Relaxed structures: SnSb2Te4 on ZrS3

In the stack, the two sheets are strained by up to about 3% to share a cell.

The stack (S54Sb20Sn10Te40Zr18), relaxed in r2SCAN+rVV10:
142
Lattice="11.7522 0 0 5.1823 14.0643 0 0 0 34.4744" pbc="T T F"
S 0.462 1.153 6.984
S 8.12 1.444 6.979
S 3.648 2.707 6.984
S 11.307 3.008 6.979
S 6.841 4.268 6.985
S 2.747 4.566 6.976
S 10.026 5.837 6.981
S 5.934 6.124 6.977
S 13.204 7.402 6.977
S 9.116 7.691 6.978
S 4.644 8.961 6.978
S 12.306 9.262 6.978
S 7.834 10.525 6.981
S 15.495 10.819 6.976
S 11.021 12.092 6.981
S 6.927 12.38 6.975
S 14.211 13.654 6.982
S 10.113 13.947 6.979
Zr 10.167 1.299 8.577
Zr 1.6 2.864 8.577
Zr 4.791 4.421 8.574
Zr 7.979 5.982 8.576
Zr 11.162 7.552 8.574
Zr 14.35 9.111 8.571
Zr 5.786 10.672 8.573
Zr 8.972 12.238 8.574
Zr 12.161 13.801 8.575
S 3.694 6.763 9.444
S 6.883 8.326 9.443
S 10.066 9.897 9.445
S 13.255 11.456 9.448
S 2.695 0.521 9.458
S 5.888 2.081 9.459
S 9.074 3.644 9.461
S 12.254 5.209 9.456
S 16.443 13.017 9.455
S 8.573 0.518 10.467
S 11.762 2.083 10.468
S 3.196 3.646 10.467
S 6.382 5.203 10.469
S 9.569 6.768 10.467
S 12.757 8.33 10.46
S 4.191 9.891 10.46
S 7.376 11.458 10.464
S 10.564 13.023 10.466
Zr 4.286 1.305 11.347
Zr 13.857 5.986 11.341
Zr 5.292 7.543 11.332
Zr 8.472 9.117 11.332
Zr 11.656 10.682 11.335
Zr 14.846 12.233 11.343
Zr 6.278 13.802 11.347
Zr 7.482 2.862 11.351
Zr 10.669 4.427 11.353
S 6.326 1.152 12.947
S 5.439 3.017 12.944
S 12.723 4.271 12.936
S 3.24 7.712 12.898
S 10.533 8.952 12.884
S 6.411 9.273 12.892
S 13.701 10.521 12.924
S 12.803 12.38 12.946
S 8.326 13.652 12.937
S 15.972 13.953 12.926
S 2.238 1.443 12.954
S 9.528 2.721 12.958
S 8.622 4.577 12.951
S 4.143 5.856 12.963
S 11.816 6.128 12.958
S 7.335 7.427 12.954
S 9.616 10.8 12.966
S 5.137 12.104 12.965
Te 0.365 0.183 16.432
Te 7.925 1.589 16.422
Te 3.73 2.994 16.419
Te 11.286 4.398 16.434
Te 7.107 5.798 16.428
Te 9.73 12.842 16.428
Te 2.926 7.205 16.455
Te 10.503 8.618 16.455
Te 6.332 10.035 16.45
Te 13.906 11.443 16.458
Sb 2.851 0.647 18.066
Sb 10.41 2.051 18.069
Sb 6.232 3.455 18.064
Sb 2.053 4.857 18.08
Sb 9.618 6.258 18.079
Sb 5.448 7.67 18.083
Sb 13.011 9.079 18.093
Sb 8.83 10.488 18.084
Sb 4.65 11.901 18.09
Sb 12.208 13.303 18.075
Te 8.747 3.918 20.047
Te 4.56 5.325 20.045
Te 12.13 6.732 20.046
Te 7.947 8.143 20.05
Te 5.363 1.111 20.059
Te 1.179 2.509 20.055
Te 3.768 9.546 20.052
Te 11.34 10.958 20.054
Te 7.158 12.364 20.059
Te 14.728 13.769 20.059
Sn 0.31 0.167 21.936
Sn 7.876 1.575 21.944
Sn 3.696 2.978 21.938
Sn 11.264 4.387 21.943
Sn 7.084 5.796 21.949
Sn 2.903 7.2 21.946
Sn 6.289 10.017 21.942
Sn 13.856 11.424 21.941
Sn 9.676 12.832 21.943
Sn 10.471 8.611 21.95
Te 2.831 0.64 23.839
Te 10.401 2.047 23.839
Te 6.218 3.453 23.836
Te 2.034 4.858 23.836
Te 9.603 6.264 23.832
Te 5.42 7.67 23.833
Te 12.989 9.076 23.834
Te 8.808 10.483 23.835
Te 4.625 11.89 23.839
Te 12.196 13.297 23.837
Sb 5.339 1.104 25.808
Sb 1.158 2.511 25.808
Sb 8.729 3.913 25.809
Sb 4.546 5.322 25.809
Sb 12.119 6.728 25.81
Sb 7.933 8.136 25.811
Sb 3.751 9.546 25.81
Sb 11.32 10.95 25.81
Sb 7.135 12.358 25.807
Sb 14.708 13.763 25.807
Te 0.273 0.159 27.447
Te 7.843 1.567 27.447
Te 3.66 2.973 27.447
Te 11.228 4.38 27.448
Te 7.045 5.786 27.447
Te 2.862 7.191 27.447
Te 10.432 8.598 27.446
Te 6.249 10.003 27.447
Te 13.819 11.41 27.447
Te 9.638 12.817 27.447
